Relaxed structures: P41212 TeO2(110) on Fm-3m CaF2(111)

1 cell of TeO2(110) on 4 of CaF2(111), with [1-10] along [1-21]; the film is strained by +1.0% and −1.6% in the plane and −0.4% along its normal. The learned potential PET-MAD placed the film on the substrate, for up to three pairs of terminations. DFT then relaxed up to 6 Å on each side of the interface, with the rest of the substrate held and the rest of the film rigid, and the same atoms of each slab alone.

The strained slab of P41212 TeO2(110) alone (48 O and 24 Te atoms), relaxed in r2SCAN+rVV10:
72
Lattice="0 6.6465 0 -7.6747 0 0 0 0 34.56" pbc="T T F"
O -3.78 0.618 6.867
Te -2.886 2.16 7.364
Te -4.452 5.276 7.358
O -4.457 3.153 7.601
O -2.949 5.169 8.458
O -5.83 5.703 8.501
O -2.49 1.707 9.166
O -7.264 2.506 9.177
O -0.458 6.637 9.926
O -1.434 4.05 10.34
Te -0.866 2.04 10.363
Te -6.771 5.469 10.483
Te -2.858 5.249 10.582
Te -4.943 2.033 10.68
O -4.339 4.095 10.75
O -5.459 0.066 11.058
O -3.529 1.673 11.884
O -6.333 2.56 11.868
O -7.413 5.733 12.487
O -2.575 4.952 12.639
O -1.562 0.739 13.531
O -0.618 3.326 13.535
Te -1.091 5.353 13.752
Te -3.012 1.92 13.902
Te -6.841 2.145 13.903
Te -4.926 5.357 14.083
O -4.415 0.737 14.345
O -5.443 3.333 14.351
O -3.496 4.878 15.243
O -6.357 5.844 15.238
O -2.525 1.678 15.942
O -7.331 2.387 15.941
O -0.618 0.003 16.901
O -1.562 4.062 16.896
Te -1.091 2.03 17.117
Te -3.012 5.243 17.267
Te -6.841 5.468 17.268
Te -4.926 2.034 17.448
O -5.443 0.009 17.716
O -4.415 4.06 17.71
O -3.496 1.555 18.608
O -6.357 2.521 18.603
O -2.525 5.001 19.308
O -7.331 5.71 19.306
O -1.562 0.739 20.261
O -0.618 3.326 20.266
Te -1.091 5.353 20.482
Te -3.012 1.92 20.632
Te -6.841 2.145 20.634
Te -4.926 5.357 20.814
O -4.415 0.737 21.075
O -5.443 3.333 21.081
O -6.41 5.801 21.919
O -3.577 4.936 22.073
O -2.515 1.538 22.672
O -7.359 2.326 22.656
O -1.583 4 23.496
O -0.525 6.586 23.826
Te -1.112 2.02 23.878
Te -6.7 5.441 23.982
Te -2.917 5.23 24.099
Te -4.694 2.007 24.182
O -5.277 6.64 24.273
O -4.281 4.044 24.637
O -3.373 1.521 25.332
O -6.314 2.386 25.4
O -2.014 4.953 26.06
O -6.794 5.464 26.108
O -0.631 0.886 26.913
Te -6.733 1.904 27.198
Te -0.633 5.42 27.209
O -0.01 3.416 27.728

The interface (24 Ca, 48 F, 48 O and 24 Te atoms), relaxed in r2SCAN+rVV10:
144
Lattice="0 6.6465 0 -7.6747 0 0 0 0 53.76" pbc="T T F"
F -7.67 0.002 6.689
F -3.833 0.002 6.689
F -5.752 3.325 6.689
F -1.914 3.325 6.689
Ca -5.754 1.106 7.498
Ca -1.917 1.106 7.498
Ca -7.673 4.429 7.498
Ca -3.835 4.429 7.498
F -7.67 2.216 8.288
F -3.833 2.216 8.288
F -5.752 5.539 8.288
F -1.914 5.539 8.288
F -5.756 1.107 9.83
F -1.918 1.107 9.83
F -3.837 4.431 9.83
F 0 4.431 9.83
Ca -3.841 2.215 10.614
Ca -0.004 2.215 10.614
Ca -5.76 5.538 10.614
Ca -1.922 5.538 10.614
F -5.756 3.322 11.403
F -1.919 3.322 11.403
F -3.837 6.645 11.403
F 0 6.645 11.403
F -3.837 2.216 12.974
F 0 2.216 12.974
F -5.756 5.539 12.974
F -1.919 5.539 12.974
Ca -3.837 0 13.757
Ca 0 0 13.757
Ca -5.756 3.323 13.757
Ca -1.919 3.323 13.757
F -5.756 1.108 14.54
F -1.919 1.108 14.54
F -3.837 4.431 14.54
F 0 4.431 14.54
F -3.837 0 16.107
F 0 0 16.107
F -5.756 3.323 16.107
F -1.919 3.323 16.107
Ca -5.756 1.108 16.89
Ca -1.919 1.108 16.89
Ca -3.837 4.431 16.89
Ca 0 4.431 16.89
F -3.837 2.216 17.674
F 0 2.216 17.674
F -5.756 5.539 17.674
F -1.919 5.539 17.674
F -5.759 1.11 19.241
F -1.915 1.109 19.237
F -3.837 4.428 19.229
F -0.002 4.431 19.242
Ca -3.831 2.196 20.024
Ca -0.009 2.22 19.999
Ca -1.935 5.539 20.029
Ca -5.735 5.552 20.027
F -5.737 3.336 20.782
F -1.944 3.337 20.808
F -3.827 6.638 20.815
F -0.002 6.625 20.802
F -0.025 2.234 22.277
F -3.826 2.166 22.371
F -1.93 5.537 22.406
F -5.729 5.572 22.398
Ca -5.76 3.315 23.055
Ca -1.92 3.316 23.135
Ca -0.004 6.621 23.104
Ca -3.796 0.029 23.311
F -5.923 1.22 23.937
F -3.875 4.326 23.95
F -1.786 1.156 23.979
F -7.629 4.379 23.963
O -4.095 0.018 25.628
Te -5.227 5.467 26.34
O -6.944 6.436 26.329
Te -7.47 1.673 26.37
O -6.135 2.392 27.43
O -1.205 1.488 27.553
O -5.014 5.837 28.202
O -2.171 4.941 28.268
O -4.193 3.34 29.052
O -3.221 0.731 29.259
Te -3.515 5.317 29.427
Te -1.777 1.889 29.559
Te -5.558 2.167 29.565
Te -7.562 5.36 29.713
O -7.023 3.318 29.909
O -0.388 0.705 30.061
O -1.27 4.887 30.923
O -6.142 5.767 30.909
O -2.245 1.724 31.625
O -5.096 2.476 31.563
O -4.162 0.051 32.565
O -3.218 4.11 32.569
Te -3.692 2.083 32.785
Te -1.767 5.291 32.937
Te -5.612 5.517 32.935
Te -7.527 2.079 33.117
O -7.016 0.053 33.379
O -0.368 4.104 33.385
O -1.283 1.592 34.272
O -6.096 2.558 34.276
O -2.256 5.049 34.975
O -5.126 5.759 34.976
O -3.218 0.787 35.934
O -4.162 3.375 35.93
Te -3.692 5.406 36.15
Te -1.767 1.968 36.302
Te -5.612 2.194 36.301
Te -7.527 5.403 36.482
O -0.368 0.78 36.75
O -7.016 3.377 36.744
O -1.283 4.915 37.637
O -6.096 5.881 37.641
O -2.256 1.726 38.34
O -5.126 2.435 38.341
O -4.162 0.051 39.295
O -3.218 4.11 39.299
Te -3.692 2.083 39.516
Te -1.767 5.291 39.667
Te -5.612 5.517 39.666
Te -7.527 2.079 39.847
O -7.016 0.053 40.109
O -0.368 4.104 40.115
O -6.072 2.478 41.001
O -1.25 1.645 41.055
O -2.319 5.06 41.695
O -5.156 5.837 41.691
O -3.246 0.863 42.6
O -4.215 3.445 42.686
Te -3.736 5.482 42.903
Te -1.792 2.016 43.049
Te -5.654 2.274 43.091
Te -7.396 5.519 43.193
O -7.096 3.451 43.328
O -0.444 0.837 43.611
O -6.021 5.886 44.339
O -1.186 4.958 44.433
O -2.49 1.775 45.111
O -5.243 2.633 45.166
O -3.296 4.501 46.031
Te -3.721 2.603 46.231
Te -1.449 5.181 46.331
O -0.784 3.678 47.065

The strained slab of P41212 TeO2(110) alone (48 O and 24 Te atoms), relaxed in r2SCAN+rVV10:
72
Lattice="0 6.6465 0 -7.6747 0 0 0 0 34.56" pbc="T T F"
O -4.691 0.382 6.476
Te -5.356 5.579 7.282
Te -7.591 1.537 7.372
O -7.16 6.293 7.614
O -1.429 1.533 8.428
O -6.363 2.386 8.457
O -5.012 5.864 9.146
O -2.203 4.952 9.23
O -4.294 3.33 9.963
O -3.272 0.716 10.294
Te -3.561 5.291 10.381
Te -1.827 1.882 10.515
Te -5.623 2.146 10.542
Te -7.573 5.321 10.686
O -0.407 0.703 10.901
O -7.057 3.306 10.985
O -1.304 4.914 11.888
O -6.169 5.793 11.876
O -5.078 2.473 12.518
O -2.233 1.719 12.589
O -4.161 0.044 13.529
O -3.217 4.104 13.533
Te -3.691 2.076 13.749
Te -1.766 5.285 13.901
Te -5.612 5.51 13.899
Te -7.526 2.073 14.081
O -7.014 0.046 14.342
O -0.367 4.097 14.348
O -1.282 1.585 15.235
O -6.095 2.551 15.24
O -2.256 5.043 15.939
O -5.125 5.752 15.94
O -3.217 0.78 16.898
O -4.161 3.368 16.894
Te -3.691 5.399 17.114
Te -1.766 1.961 17.266
Te -5.612 2.187 17.265
Te -7.526 5.396 17.446
O -0.367 0.774 17.714
O -7.014 3.37 17.708
O -1.282 4.909 18.601
O -6.095 5.875 18.605
O -2.256 1.719 19.304
O -5.125 2.429 19.305
O -4.161 0.044 20.259
O -3.217 4.104 20.263
Te -3.691 2.076 20.479
Te -1.766 5.285 20.631
Te -5.612 5.51 20.63
Te -7.526 2.073 20.811
O -7.014 0.046 21.073
O -0.367 4.097 21.079
O -1.249 1.638 22.019
O -6.071 2.471 21.965
O -2.318 5.053 22.659
O -5.155 5.83 22.655
O -3.245 0.856 23.563
O -4.214 3.438 23.65
Te -3.735 5.475 23.866
Te -1.791 2.009 24.013
Te -5.653 2.267 24.055
Te -7.395 5.512 24.157
O -7.095 3.444 24.292
O -0.443 0.83 24.575
O -6.02 5.879 25.303
O -1.185 4.951 25.397
O -2.489 1.768 26.075
O -5.242 2.627 26.13
O -3.295 4.495 26.995
Te -3.72 2.596 27.195
Te -1.448 5.174 27.295
O -0.783 3.671 28.028
